Relaxed structures from a DFT study of O on S's site in free-standing monolayer 1T-PtS2

They can include metastable forms and reference structures, such as a clean host or a free molecule. Learned potentials proposed many of the starting structures, and made any amorphous part.

A slab (OPt25S49, charge +2), relaxed in r2SCAN+rVV10:
75
Lattice="17.6178 0 0 -8.8089 15.2574 0 0 0 18" pbc="T T F"
S 1.797 0.997 7.668
S 15.827 0.995 7.668
S 0.001 4.105 7.668
S 5.297 1.025 7.786
S 8.811 1.017 7.804
S 12.325 1.025 7.78
S 3.486 4.045 7.833
S 14.136 4.043 7.835
S 7.043 4.065 7.842
S 10.582 4.065 7.841
S -1.772 7.121 7.783
S 1.778 7.121 7.78
S 5.281 7.112 7.842
S 12.341 7.113 7.842
S -3.523 10.169 7.804
S 0.002 10.159 7.818
S 3.528 10.169 7.804
S 7.051 10.177 7.843
S 10.571 10.177 7.841
S -5.287 13.208 7.782
S -1.769 13.227 7.81
S 1.773 13.228 7.815
S 5.293 13.209 7.782
S 8.812 13.267 7.832
S 8.81 7.12 7.895
Pt 0.004 0.062 8.932
Pt -1.705 3.018 8.932
Pt 1.708 3.019 8.932
Pt 7.043 0.011 9.044
Pt 10.58 0.012 9.043
Pt 14.098 0 8.986
Pt 0.003 6.099 8.987
Pt -1.768 9.141 9.043
Pt 1.771 9.14 9.043
Pt -3.535 12.204 9.044
Pt 0.002 12.205 9.031
Pt 3.54 12.205 9.043
Pt -5.285 15.255 8.986
Pt 5.259 3.042 9.052
Pt 8.813 3.032 9.087
Pt 12.363 3.04 9.052
Pt -3.499 6.081 9.053
Pt 3.504 6.081 9.054
Pt 7.037 6.095 9.099
Pt 10.583 6.095 9.099
Pt -5.268 9.163 9.087
Pt 5.272 9.161 9.088
Pt 8.812 9.167 9.099
Pt -7.052 12.232 9.052
Pt 7.057 12.233 9.053
O 0.002 2.035 9.706
S 3.444 2.018 10.245
S 14.178 2.018 10.246
S -1.705 5.021 10.246
S 1.711 5.021 10.245
S -7.073 14.315 10.245
S 7.077 14.318 10.244
S 7.025 2.031 10.302
S 10.598 2.031 10.305
S 5.252 5.065 10.324
S 8.81 5.069 10.327
S 12.368 5.065 10.323
S -3.508 8.116 10.303
S 0.002 8.114 10.279
S 3.511 8.116 10.303
S 7.037 8.144 10.332
S 10.586 8.144 10.328
S -5.293 11.21 10.304
S -1.765 11.185 10.286
S 1.768 11.185 10.286
S 5.297 11.21 10.3
S 8.811 11.228 10.324
S -3.539 14.249 10.278
S 0.002 14.245 10.287
S 3.544 14.251 10.278

A slab (OPt25S49, charge +1, net moment 1 μB), relaxed in r2SCAN+rVV10:
75
Lattice="17.6178 0 0 -8.8089 15.2574 0 0 0 18" pbc="T T F"
S 1.791 1 7.685
S 15.826 1 7.686
S -0.001 4.104 7.685
S 5.294 1.019 7.792
S 8.809 1.016 7.814
S 12.324 1.019 7.792
S 3.478 4.043 7.835
S 14.139 4.043 7.834
S 7.037 4.064 7.828
S 10.58 4.064 7.827
S -1.767 7.127 7.792
S 1.767 7.127 7.792
S 5.275 7.115 7.828
S 12.342 7.115 7.828
S -3.522 10.173 7.814
S 0 10.171 7.818
S 3.522 10.173 7.814
S 7.047 10.184 7.828
S 10.57 10.183 7.828
S -5.282 13.215 7.792
S -1.763 13.224 7.818
S 1.762 13.224 7.818
S 5.282 13.216 7.792
S 8.809 13.275 7.834
S 8.808 7.121 7.851
Pt 3.519 0.002 9.005
Pt 14.098 0.003 9.005
Pt 0 0.06 8.951
Pt -1.71 3.022 8.951
Pt 1.71 3.022 8.951
Pt 0 6.099 9.005
Pt 7.044 0.004 9.055
Pt 10.574 0.004 9.054
Pt 5.261 3.044 9.052
Pt 8.809 3.045 9.07
Pt 12.356 3.044 9.051
Pt -3.505 6.086 9.051
Pt 3.505 6.087 9.052
Pt 7.038 6.099 9.073
Pt 10.579 6.099 9.073
Pt -5.28 9.158 9.07
Pt -1.763 9.15 9.054
Pt 1.763 9.15 9.055
Pt 5.279 9.158 9.07
Pt 8.809 9.165 9.073
Pt -7.053 12.231 9.052
Pt -3.528 12.208 9.054
Pt 0 12.206 9.057
Pt 3.528 12.208 9.054
Pt 7.052 12.231 9.052
O -0.001 2.036 9.731
S 3.449 2.024 10.255
S 7.03 2.038 10.297
S 10.588 2.038 10.296
S 14.167 2.024 10.255
S -1.716 5.028 10.255
S 1.715 5.027 10.255
S 5.263 5.073 10.31
S 8.809 5.082 10.314
S 12.354 5.073 10.309
S -3.518 8.121 10.296
S 0 8.115 10.289
S 3.518 8.121 10.297
S 7.043 8.14 10.315
S 10.574 8.14 10.314
S -5.297 11.202 10.297
S -1.766 11.187 10.303
S 1.765 11.187 10.303
S 5.297 11.203 10.297
S 8.809 11.215 10.31
S 0 14.246 10.303
S -7.075 14.31 10.255
S -3.543 14.252 10.29
S 3.542 14.252 10.289
S 7.075 14.31 10.255

A slab (OPt25S49), relaxed in r2SCAN+rVV10:
75
Lattice="17.6178 0 0 -8.8089 15.2574 0 0 0 18" pbc="T T F"
S 1.784 1.005 7.661
S 15.834 1.006 7.661
S 0 4.094 7.664
S 5.297 1.027 7.78
S 8.809 1.027 7.814
S 12.321 1.027 7.78
S 3.492 4.051 7.824
S 7.041 4.072 7.847
S 10.577 4.072 7.845
S 14.127 4.05 7.824
S -1.775 7.125 7.78
S 1.776 7.125 7.781
S 5.285 7.114 7.846
S 12.333 7.114 7.845
S -3.532 10.168 7.814
S 0 10.171 7.799
S 3.532 10.167 7.814
S 7.053 10.175 7.844
S 10.565 10.175 7.845
S -5.288 13.209 7.78
S -1.763 13.224 7.799
S 1.763 13.224 7.8
S 5.288 13.209 7.78
S 8.809 13.26 7.822
S 8.809 7.12 7.868
Pt 0 0.073 8.915
Pt -1.699 3.016 8.919
Pt 1.699 3.016 8.918
Pt 3.512 0.007 8.983
Pt 7.042 0.003 9.043
Pt 10.575 0.003 9.043
Pt 14.105 0.007 8.983
Pt 0 6.091 8.984
Pt -1.762 9.15 9.043
Pt 1.762 9.15 9.044
Pt -3.528 12.209 9.044
Pt 0 12.206 9.044
Pt 3.528 12.209 9.043
Pt 5.259 3.046 9.055
Pt 8.809 3.05 9.078
Pt 12.359 3.046 9.054
Pt -3.505 6.084 9.054
Pt 3.506 6.084 9.055
Pt 7.041 6.099 9.1
Pt 10.578 6.099 9.1
Pt -5.284 9.156 9.078
Pt 5.284 9.156 9.078
Pt 8.809 9.162 9.1
Pt -7.055 12.232 9.054
Pt 7.055 12.232 9.053
O 0.001 2.034 9.782
S 3.436 2.023 10.232
S 14.181 2.023 10.231
S -1.708 5.017 10.231
S 1.709 5.017 10.231
S -7.082 14.321 10.229
S 7.081 14.322 10.229
S 7.029 2.029 10.3
S 10.59 2.029 10.3
S 5.257 5.069 10.319
S 8.809 5.078 10.339
S 12.361 5.07 10.318
S -3.509 8.124 10.3
S 0 8.11 10.272
S 3.51 8.125 10.3
S 7.04 8.142 10.339
S 10.578 8.142 10.339
S -5.29 11.208 10.3
S -1.762 11.189 10.289
S 1.763 11.189 10.289
S 5.29 11.209 10.3
S 8.809 11.222 10.318
S 0 14.241 10.289
S -3.548 14.255 10.271
S 3.548 14.255 10.271

A slab (OPt25S49, charge +1, net moment 1 μB), relaxed in HSE06:
75
Lattice="17.6268 0 0 -8.8134 15.2653 0 0 0 18" pbc="T T F"
S 1.796 0.996 7.715
S 15.827 0.996 7.714
S -0.002 4.11 7.715
S 5.295 1.012 7.809
S 8.811 1.011 7.831
S 12.328 1.012 7.809
S 3.473 4.041 7.842
S 14.149 4.042 7.841
S 7.038 4.062 7.83
S 10.584 4.063 7.83
S -1.765 7.132 7.81
S 1.761 7.132 7.809
S 5.274 7.118 7.83
S 8.811 7.123 7.833
S 12.348 7.118 7.83
S -3.523 10.179 7.832
S -0.002 10.179 7.839
S 3.518 10.179 7.831
S 7.047 10.188 7.829
S 10.575 10.188 7.83
S -5.282 13.223 7.809
S -1.762 13.227 7.839
S 1.757 13.227 7.839
S 5.278 13.223 7.809
S 8.812 13.286 7.841
Pt -0.002 0.045 8.957
Pt -1.725 3.029 8.957
Pt 1.721 3.029 8.958
Pt 5.269 3.047 9.039
Pt 12.353 3.047 9.039
Pt -3.515 6.093 9.04
Pt -0.002 6.106 9.012
Pt 3.511 6.093 9.039
Pt -7.057 12.228 9.04
Pt 7.053 12.228 9.039
Pt -5.289 15.264 9.012
Pt 5.285 15.264 9.011
Pt 7.047 0 9.054
Pt 10.575 0 9.054
Pt 8.811 3.05 9.051
Pt 7.044 6.102 9.051
Pt 10.579 6.102 9.051
Pt -5.288 9.159 9.052
Pt -1.765 9.156 9.054
Pt 1.761 9.156 9.054
Pt 5.284 9.159 9.051
Pt 8.811 9.163 9.051
Pt -3.529 12.212 9.054
Pt -0.002 12.211 9.066
Pt 3.525 12.212 9.054
O -0.003 2.034 9.695
S 3.463 2.032 10.232
S 14.16 2.031 10.231
S -1.733 5.036 10.232
S 1.728 5.036 10.232
S -7.081 14.3 10.232
S 7.076 14.3 10.231
S 7.033 2.045 10.264
S 10.589 2.045 10.264
S 5.273 5.08 10.271
S 8.811 5.089 10.272
S 12.349 5.08 10.271
S -3.529 8.122 10.265
S -0.002 8.12 10.271
S 3.525 8.122 10.264
S 7.05 8.14 10.272
S 10.572 8.14 10.273
S -5.307 11.202 10.265
S -1.771 11.19 10.286
S 1.767 11.19 10.285
S 5.303 11.202 10.264
S 8.811 11.208 10.271
S -3.545 14.257 10.271
S -0.002 14.253 10.285
S 3.541 14.257 10.27

A slab (OPt25S49), relaxed in HSE06:
75
Lattice="17.6268 0 0 -8.8134 15.2653 0 0 0 18" pbc="T T F"
S 1.786 1.004 7.688
S 15.84 1.004 7.688
S 0 4.098 7.689
S 5.299 1.026 7.803
S 8.814 1.025 7.834
S 12.327 1.026 7.804
S 3.488 4.05 7.847
S 14.139 4.049 7.848
S -1.775 7.13 7.804
S 1.775 7.13 7.804
S -3.532 10.173 7.834
S 0 10.176 7.823
S 3.532 10.174 7.835
S -5.29 13.216 7.803
S -1.763 13.23 7.822
S 1.763 13.23 7.823
S 5.289 13.216 7.804
S 8.813 13.272 7.847
S 7.044 4.072 7.862
S 10.584 4.072 7.862
S 5.286 7.117 7.862
S 8.813 7.124 7.881
S 12.341 7.117 7.862
S 7.056 10.182 7.863
S 10.571 10.182 7.862
Pt 0 0.076 8.927
Pt -1.697 3.015 8.928
Pt 1.697 3.015 8.927
Pt 3.515 0.006 8.988
Pt 7.047 0.002 9.045
Pt 10.58 0.002 9.046
Pt 14.111 0.006 8.989
Pt 0 6.095 8.988
Pt -1.763 9.155 9.046
Pt 1.762 9.155 9.046
Pt -3.529 12.215 9.045
Pt 0 12.212 9.047
Pt 3.529 12.215 9.046
Pt 5.262 3.047 9.055
Pt 12.365 3.046 9.055
Pt 8.813 3.051 9.074
Pt -3.507 6.087 9.055
Pt 3.506 6.087 9.055
Pt 7.044 6.102 9.093
Pt 10.583 6.102 9.093
Pt -5.287 9.16 9.075
Pt 5.286 9.16 9.075
Pt 8.813 9.167 9.094
Pt -7.058 12.238 9.055
Pt 7.058 12.238 9.055
O 0 2.035 9.761
S 3.441 2.024 10.214
S 14.185 2.024 10.215
S -1.711 5.022 10.215
S 1.711 5.022 10.214
S -7.083 14.326 10.214
S 7.083 14.326 10.214
S 7.033 2.031 10.278
S 10.593 2.031 10.278
S 5.262 5.073 10.295
S 8.813 5.081 10.312
S 12.365 5.073 10.296
S -3.513 8.129 10.278
S 0 8.116 10.254
S 3.513 8.129 10.278
S 7.045 8.145 10.312
S 10.582 8.145 10.312
S -5.293 11.212 10.278
S -1.764 11.194 10.272
S 1.763 11.194 10.272
S 5.293 11.212 10.279
S 8.813 11.225 10.296
S 0 14.249 10.271
S -3.548 14.261 10.254
S 3.548 14.261 10.254

A slab (OPt25S49, charge +2), relaxed in HSE06:
75
Lattice="17.6268 0 0 -8.8134 15.2653 0 0 0 18" pbc="T T F"
S 1.777 1.01 7.662
S 15.85 1.01 7.663
S -0.001 4.088 7.662
S 5.295 1.025 7.821
S 8.813 1.028 7.833
S 12.33 1.025 7.819
S -1.773 7.127 7.822
S 1.773 7.129 7.822
S -3.534 10.172 7.835
S 0 10.179 7.82
S 3.534 10.172 7.836
S -5.29 13.218 7.819
S -1.761 13.229 7.818
S 1.761 13.229 7.819
S 5.29 13.22 7.823
S 3.478 4.046 7.852
S 14.148 4.043 7.853
S 7.038 4.08 7.882
S 10.589 4.079 7.882
S 5.289 7.109 7.883
S 8.814 7.125 7.896
S 12.338 7.109 7.884
S 7.064 10.184 7.885
S 10.562 10.184 7.884
S 8.813 13.284 7.854
Pt 0 0.096 8.931
Pt -1.681 3.006 8.931
Pt 1.68 3.007 8.93
Pt 3.493 0.017 8.973
Pt 10.576 -0.001 9.047
Pt 14.132 0.02 8.973
Pt 0.001 6.071 8.974
Pt -1.76 9.159 9.048
Pt 1.761 9.159 9.05
Pt -3.524 12.214 9.047
Pt 0 12.213 9.043
Pt 3.524 12.215 9.048
Pt -1.764 15.264 9.046
Pt 5.26 3.04 9.066
Pt 12.366 3.039 9.068
Pt 8.814 3.061 9.085
Pt -3.499 6.088 9.069
Pt 3.5 6.09 9.068
Pt 7.048 6.105 9.111
Pt 10.579 6.104 9.112
Pt 5.294 9.155 9.088
Pt 8.814 9.163 9.113
Pt 12.332 9.156 9.087
Pt -7.052 12.244 9.069
Pt 7.053 12.244 9.07
O 0 2.036 9.769
S 3.423 2.028 10.216
S 14.203 2.03 10.219
S -1.705 5.003 10.219
S 1.707 5.004 10.219
S -7.096 14.339 10.218
S 7.096 14.342 10.219
S 7.037 2.029 10.266
S 10.59 2.029 10.269
S 5.258 5.071 10.312
S 8.813 5.084 10.337
S 12.369 5.07 10.313
S -3.512 8.133 10.269
S 0 8.101 10.256
S 3.513 8.132 10.273
S 7.047 8.144 10.338
S 10.58 8.144 10.338
S -5.289 11.211 10.271
S -1.756 11.198 10.274
S 1.756 11.199 10.274
S 5.289 11.21 10.269
S 8.814 11.231 10.314
S -0.001 14.241 10.273
S -3.561 14.268 10.254
S 3.56 14.27 10.254

A slab (OPt25S49, charge -1, net moment 1 μB), relaxed in r2SCAN+rVV10:
75
Lattice="17.6178 0 0 -8.8089 15.2574 0 0 0 18" pbc="T T F"
S 1.777 1.009 7.683
S 15.841 1.009 7.683
S 0 4.086 7.683
S 5.294 1.026 7.775
S 8.809 1.026 7.801
S 12.323 1.025 7.775
S 3.519 4.067 7.79
S 7.057 4.076 7.818
S 10.56 4.076 7.818
S 14.097 4.067 7.789
S -1.773 7.124 7.775
S 1.773 7.124 7.775
S 5.295 7.126 7.819
S 8.808 7.121 7.843
S 12.322 7.126 7.818
S -3.531 10.168 7.801
S 0 10.17 7.786
S 3.531 10.168 7.801
S 7.048 10.161 7.819
S 10.569 10.161 7.818
S -5.288 13.212 7.775
S -1.764 13.224 7.786
S 1.763 13.224 7.786
S 5.288 13.212 7.775
S 8.808 13.229 7.791
Pt 0 0.048 8.92
Pt -1.722 3.029 8.919
Pt 1.721 3.028 8.92
Pt 3.512 0.007 8.985
Pt 7.042 0.003 9.033
Pt 10.575 0.003 9.033
Pt 14.105 0.007 8.985
Pt 5.259 3.046 9.042
Pt 12.358 3.046 9.041
Pt -3.506 6.084 9.041
Pt 0 6.09 8.985
Pt 3.506 6.084 9.042
Pt -1.762 9.15 9.033
Pt 1.761 9.15 9.033
Pt -7.055 12.232 9.042
Pt -3.528 12.209 9.033
Pt 0 12.206 9.031
Pt 3.528 12.209 9.033
Pt 7.055 12.231 9.042
Pt 8.808 3.051 9.062
Pt 7.038 6.098 9.076
Pt 10.579 6.098 9.076
Pt -5.285 9.156 9.062
Pt 5.284 9.156 9.063
Pt 8.809 9.165 9.077
O 0 2.035 9.775
S 3.442 2.022 10.233
S 14.175 2.022 10.232
S -1.71 5.022 10.232
S 1.71 5.022 10.232
S -7.077 14.318 10.233
S 7.077 14.318 10.233
S 7.036 2.027 10.291
S 10.582 2.027 10.291
S 5.258 5.07 10.297
S 8.809 5.079 10.317
S 12.36 5.071 10.297
S -3.512 8.132 10.291
S 0 8.117 10.265
S 3.511 8.132 10.292
S 7.04 8.141 10.317
S 10.577 8.142 10.317
S -5.284 11.203 10.292
S -1.761 11.19 10.279
S 1.76 11.19 10.279
S 5.284 11.203 10.292
S 8.809 11.221 10.298
S 0 14.239 10.279
S -3.542 14.251 10.265
S 3.541 14.251 10.265

A slab (OPt25S49, charge -1, net moment 1 μB), relaxed in HSE06:
75
Lattice="17.6268 0 0 -8.8134 15.2653 0 0 0 18" pbc="T T F"
S 1.78 1.009 7.705
S 15.849 1.009 7.705
S 0 4.089 7.707
S 5.298 1.027 7.788
S 8.813 1.029 7.812
S 12.329 1.027 7.788
S 3.536 4.078 7.792
S 7.06 4.079 7.836
S 10.566 4.079 7.835
S 14.088 4.079 7.79
S -1.775 7.127 7.788
S 1.776 7.127 7.789
S 5.299 7.128 7.836
S 12.327 7.129 7.836
S -3.535 10.171 7.813
S 0 10.174 7.797
S 3.535 10.171 7.814
S 7.053 10.166 7.836
S 10.574 10.165 7.836
S -5.291 13.217 7.789
S -1.765 13.231 7.796
S 1.765 13.231 7.796
S 5.292 13.216 7.789
S 8.813 13.22 7.795
S 8.813 7.124 7.861
Pt 0 0.042 8.916
Pt -1.73 3.033 8.916
Pt 1.729 3.032 8.917
Pt 3.516 0.006 8.98
Pt 7.047 0.002 9.024
Pt 10.58 0.003 9.024
Pt 14.112 0.006 8.979
Pt 5.265 3.048 9.034
Pt 12.361 3.048 9.033
Pt -3.51 6.089 9.033
Pt 0 6.094 8.98
Pt 3.51 6.089 9.034
Pt -1.762 9.154 9.024
Pt 1.762 9.154 9.025
Pt -7.058 12.234 9.034
Pt -3.529 12.214 9.024
Pt 0 12.212 9.02
Pt 3.529 12.215 9.025
Pt 7.058 12.234 9.035
Pt 8.813 3.052 9.057
Pt 7.044 6.102 9.074
Pt 10.583 6.102 9.073
Pt -5.287 9.16 9.058
Pt 5.287 9.16 9.058
Pt 8.813 9.168 9.074
O 0.001 2.034 9.729
S 3.457 2.026 10.203
S 14.169 2.026 10.202
S -1.721 5.033 10.202
S 1.721 5.033 10.202
S 0 8.125 10.238
S -1.76 11.196 10.248
S 1.76 11.196 10.248
S 0 14.245 10.248
S -7.077 14.312 10.202
S -3.539 14.256 10.237
S 3.539 14.256 10.237
S 7.078 14.313 10.202
S 7.04 2.025 10.265
S 10.587 2.025 10.265
S 5.262 5.073 10.271
S 8.813 5.08 10.294
S 12.365 5.073 10.27
S -3.511 8.137 10.265
S 3.511 8.137 10.265
S 7.043 8.146 10.295
S 10.584 8.146 10.294
S -5.284 11.21 10.265
S 5.284 11.21 10.266
S 8.813 11.225 10.272

A slab (OPt25S49, charge -2), relaxed in r2SCAN+rVV10:
75
Lattice="17.6178 0 0 -8.8089 15.2574 0 0 0 18" pbc="T T F"
S 1.775 1.01 7.696
S 15.843 1.009 7.695
S 0 4.084 7.693
S 5.292 1.024 7.775
S 8.808 1.026 7.798
S 12.325 1.022 7.774
S 3.533 4.076 7.772
S 7.075 4.082 7.798
S 10.541 4.081 7.797
S 14.083 4.075 7.768
S -1.77 7.125 7.773
S 1.771 7.125 7.773
S 5.308 7.139 7.798
S 8.807 7.121 7.833
S 12.307 7.14 7.797
S 7.042 10.143 7.798
S 10.573 10.142 7.798
S -3.531 10.169 7.798
S 0 10.171 7.783
S 3.53 10.168 7.799
S -5.288 13.214 7.775
S -1.764 13.225 7.784
S 1.763 13.224 7.783
S 5.286 13.214 7.774
S 8.807 13.213 7.773
Pt 0 0.031 8.922
Pt -1.737 3.037 8.919
Pt 1.735 3.037 8.921
Pt 3.511 0.007 8.987
Pt 7.041 0.004 9.032
Pt 10.575 0.004 9.031
Pt 14.106 0.007 8.986
Pt 5.257 3.047 9.037
Pt 12.36 3.046 9.034
Pt -3.505 6.082 9.034
Pt 0 6.089 8.985
Pt 3.505 6.083 9.036
Pt -1.763 9.149 9.03
Pt 1.762 9.149 9.031
Pt -7.057 12.234 9.037
Pt -3.53 12.209 9.031
Pt 0 12.206 9.029
Pt 3.528 12.209 9.032
Pt 7.056 12.233 9.037
Pt 8.808 3.052 9.056
Pt 7.033 6.096 9.066
Pt 10.583 6.096 9.064
Pt -5.286 9.156 9.056
Pt 5.284 9.155 9.057
Pt 8.808 9.171 9.066
O -0.003 2.038 9.765
S 3.433 2.015 10.241
S 14.183 2.016 10.239
S -1.701 5.019 10.238
S 1.702 5.019 10.239
S -7.075 14.328 10.242
S 7.075 14.326 10.24
S 7.04 2.028 10.291
S 10.577 2.028 10.289
S 5.254 5.068 10.287
S 8.808 5.08 10.305
S 12.363 5.069 10.283
S -3.515 8.135 10.288
S -0.001 8.12 10.263
S 3.513 8.135 10.29
S 7.041 8.141 10.307
S 10.575 8.141 10.305
S -5.283 11.199 10.29
S -1.76 11.191 10.277
S 1.758 11.191 10.278
S 5.283 11.199 10.29
S 8.809 11.225 10.288
S 0 14.238 10.278
S -3.54 14.25 10.265
S 3.538 14.25 10.265

A slab (OPt25S49, charge -2), relaxed in HSE06:
75
Lattice="17.6268 0 0 -8.8134 15.2653 0 0 0 18" pbc="T T F"
S 1.78 1.008 7.719
S 15.848 1.009 7.719
S 0 4.089 7.721
S 5.297 1.024 7.785
S 8.813 1.028 7.806
S 12.331 1.024 7.785
S 3.555 4.09 7.766
S 7.078 4.084 7.813
S 10.548 4.084 7.813
S 14.07 4.09 7.764
S -1.772 7.128 7.786
S 1.772 7.128 7.786
S 5.312 7.141 7.815
S 8.813 7.125 7.849
S 12.314 7.142 7.814
S 7.048 10.149 7.816
S 10.578 10.149 7.816
S -3.533 10.172 7.807
S 0 10.175 7.792
S 3.534 10.172 7.808
S -5.289 13.219 7.786
S -1.764 13.231 7.791
S 1.765 13.231 7.791
S 5.289 13.219 7.786
S 8.813 13.199 7.77
Pt 0 0.02 8.913
Pt -1.75 3.045 8.913
Pt 1.749 3.044 8.913
Pt 3.516 0.006 8.981
Pt 7.047 0.003 9.02
Pt 10.58 0.003 9.02
Pt 14.111 0.006 8.981
Pt 5.263 3.049 9.025
Pt 12.364 3.049 9.024
Pt 8.813 3.053 9.048
Pt -3.509 6.087 9.025
Pt 0 6.094 8.981
Pt 3.509 6.088 9.025
Pt -5.287 9.16 9.05
Pt -1.763 9.154 9.021
Pt 1.763 9.154 9.021
Pt -7.059 12.236 9.027
Pt -3.529 12.215 9.021
Pt 0 12.212 9.017
Pt 3.53 12.215 9.021
Pt 7.059 12.236 9.027
Pt 7.04 6.101 9.059
Pt 10.586 6.101 9.059
Pt 5.287 9.16 9.05
Pt 8.813 9.172 9.06
O 0.001 2.033 9.704
S 3.453 2.022 10.206
S 14.174 2.022 10.206
S -1.717 5.032 10.205
S 1.717 5.031 10.205
S 0 8.131 10.238
S -1.759 11.197 10.246
S 1.759 11.197 10.247
S 0 14.244 10.245
S -7.075 14.318 10.206
S -3.534 14.253 10.237
S 3.534 14.253 10.237
S 7.077 14.318 10.206
S 7.045 2.024 10.261
S 10.582 2.024 10.261
S 5.259 5.072 10.256
S 8.813 5.08 10.28
S 12.368 5.072 10.255
S -3.513 8.142 10.262
S 3.513 8.142 10.262
S 7.043 8.146 10.281
S 10.584 8.146 10.281
S -5.281 11.206 10.263
S 5.281 11.206 10.263
S 8.814 11.229 10.258

A slab (OPt25S49, charge +1, net moment 1 μB), relaxed in rev-vdW-DF2:
75
Lattice="17.756 0 0 -8.878 15.3771 0 0 0 18" pbc="T T F"
S 1.806 1.007 7.68
S 15.95 1.007 7.68
S 0 4.136 7.679
S 5.337 1.028 7.791
S 8.878 1.024 7.816
S 12.419 1.028 7.792
S 3.51 4.077 7.834
S 7.094 4.096 7.832
S 10.662 4.096 7.832
S 14.246 4.077 7.834
S -1.783 7.183 7.791
S 1.783 7.183 7.791
S 5.319 7.171 7.833
S 12.437 7.171 7.832
S 0 10.249 7.82
S -3.551 10.252 7.816
S 3.551 10.252 7.817
S 7.103 10.261 7.833
S 10.653 10.261 7.833
S -5.324 13.317 7.792
S -1.778 13.328 7.821
S 1.778 13.328 7.821
S 5.325 13.317 7.792
S 8.878 13.375 7.835
S 8.878 7.176 7.859
Pt 0 0.063 8.945
Pt -1.722 3.044 8.944
Pt 1.721 3.044 8.944
Pt 3.547 0.002 9.001
Pt 14.209 0.002 9.001
Pt 0 6.146 9
Pt 7.099 0.004 9.056
Pt 10.657 0.004 9.056
Pt 5.302 3.068 9.053
Pt 8.878 3.068 9.076
Pt 12.454 3.068 9.053
Pt -3.532 6.134 9.053
Pt 3.532 6.133 9.053
Pt 7.094 6.146 9.08
Pt 10.662 6.146 9.08
Pt -5.32 9.23 9.076
Pt -1.777 9.221 9.056
Pt 1.777 9.221 9.056
Pt 5.32 9.23 9.076
Pt 8.878 9.236 9.08
Pt -7.108 12.327 9.054
Pt -3.557 12.303 9.056
Pt 0 12.302 9.057
Pt 3.557 12.303 9.056
Pt 7.108 12.327 9.054
O 0 2.051 9.731
S 3.474 2.039 10.251
S 14.281 2.039 10.251
S 7.084 2.052 10.3
S 10.672 2.052 10.3
S -1.727 5.065 10.251
S 1.727 5.065 10.25
S 5.303 5.112 10.313
S 8.878 5.12 10.32
S 12.453 5.112 10.313
S -3.544 8.184 10.3
S 0 8.178 10.289
S 3.544 8.184 10.3
S 7.098 8.204 10.321
S 10.658 8.204 10.32
S -5.338 11.291 10.301
S -1.779 11.274 10.304
S 1.779 11.274 10.304
S 5.338 11.292 10.301
S 8.878 11.304 10.314
S -7.131 14.424 10.251
S -3.571 14.364 10.29
S 0 14.356 10.304
S 3.571 14.364 10.29
S 7.131 14.424 10.252

A slab (OPt25S49), relaxed in rev-vdW-DF2:
75
Lattice="17.756 0 0 -8.878 15.3771 0 0 0 18" pbc="T T F"
S 1.798 1.013 7.667
S 15.958 1.014 7.668
S 0 4.125 7.67
S 5.337 1.034 7.783
S 8.878 1.033 7.813
S 12.419 1.033 7.782
S 3.517 4.081 7.827
S 7.095 4.102 7.843
S 10.66 4.102 7.842
S 14.239 4.081 7.828
S -1.788 7.181 7.783
S 1.788 7.181 7.783
S 5.325 7.169 7.842
S 12.431 7.169 7.842
S -3.558 10.248 7.813
S 3.558 10.248 7.814
S 0 10.251 7.801
S 7.107 10.256 7.841
S 10.649 10.256 7.841
S -5.329 13.313 7.783
S -1.776 13.327 7.801
S 1.776 13.327 7.801
S 5.328 13.314 7.782
S 8.878 13.365 7.826
S 8.878 7.175 7.86
Pt 0 0.073 8.922
Pt -1.713 3.039 8.925
Pt 1.713 3.039 8.925
Pt 3.541 0.006 8.987
Pt 7.098 0.002 9.045
Pt 10.658 0.002 9.045
Pt 14.215 0.006 8.987
Pt 0 6.139 8.988
Pt -1.775 9.222 9.045
Pt 1.775 9.222 9.045
Pt -3.555 12.304 9.045
Pt 0 12.302 9.046
Pt 3.555 12.305 9.044
Pt 5.3 3.069 9.055
Pt 8.878 3.073 9.075
Pt 12.455 3.069 9.055
Pt -3.533 6.132 9.055
Pt 3.533 6.132 9.055
Pt 7.096 6.147 9.094
Pt 10.66 6.147 9.093
Pt -5.325 9.227 9.074
Pt 5.325 9.227 9.075
Pt 8.878 9.234 9.093
Pt -7.11 12.327 9.054
Pt 7.11 12.327 9.053
O 0 2.05 9.795
S 3.465 2.038 10.235
S 14.29 2.038 10.235
S -1.723 5.058 10.235
S 1.724 5.058 10.235
S -7.136 14.431 10.233
S 7.136 14.431 10.233
S 7.085 2.046 10.299
S 10.671 2.046 10.299
S 5.301 5.11 10.317
S 8.878 5.119 10.333
S 12.455 5.111 10.316
S -3.539 8.188 10.299
S 0 8.176 10.274
S 3.539 8.189 10.299
S 7.096 8.205 10.333
S 10.66 8.205 10.332
S -5.331 11.294 10.299
S -1.776 11.276 10.291
S 1.776 11.277 10.291
S 5.331 11.294 10.299
S 8.878 11.306 10.316
S -3.574 14.365 10.273
S 0 14.353 10.291
S 3.574 14.365 10.273
